Relaxed structures from a DFT study of a free-standing (001) film of 6 cation layers cut from polar orthorhombic (Pca21) ZrO2; polar axis c, with 2 × (O replaced by 2 F) on each face per 27 Å² cell, faces named by its polarization as cut

They can include metastable forms, forms that only their symmetry keeps from distorting, and reference structures, such as a clean host or a free molecule. Many lattices were held, and may come from another functional. Learned potentials proposed many of the starting structures, and made any amorphous part.

A film (8 F, 20 O and 12 Zr atoms), relaxed in r2SCAN+rVV10:
40
Lattice="5.0622 0 0 0 5.2732 0 0 0 29.6" pbc="T T F"
F 2.272 0.293 6.989
F 2.769 2.929 6.989
F 0.181 2.441 7.529
F 4.86 5.077 7.528
Zr 3.581 1.375 8.223
Zr 1.461 4.011 8.223
O 2.291 2.427 9.372
O 2.751 5.064 9.373
O 4.756 1.252 9.925
O 0.287 3.889 9.926
Zr 1.061 2.252 11.046
Zr 3.982 4.888 11.046
O 2.505 1.003 11.993
O 2.539 3.639 11.993
O 0.003 0.83 12.445
O 5.04 3.467 12.445
Zr 3.59 2.223 13.389
Zr 1.454 4.859 13.389
O 2.791 0.603 14.523
O 2.253 3.239 14.522
O 4.785 2.092 15.078
O 0.26 4.729 15.079
Zr 3.985 0.473 16.212
Zr 1.059 3.109 16.212
O 2.51 1.866 17.156
O 2.534 4.502 17.156
O 0.008 1.692 17.608
O 5.035 4.329 17.608
Zr 1.451 0.444 18.555
Zr 3.593 3.08 18.555
O 2.816 1.443 19.676
O 2.225 4.079 19.676
O 0.219 0.264 20.228
O 4.824 2.9 20.227
Zr 3.992 1.317 21.377
Zr 1.05 3.954 21.377
F 2.329 0.253 22.072
F 2.713 2.889 22.071
F 0.239 2.398 22.611
F 4.802 5.034 22.611
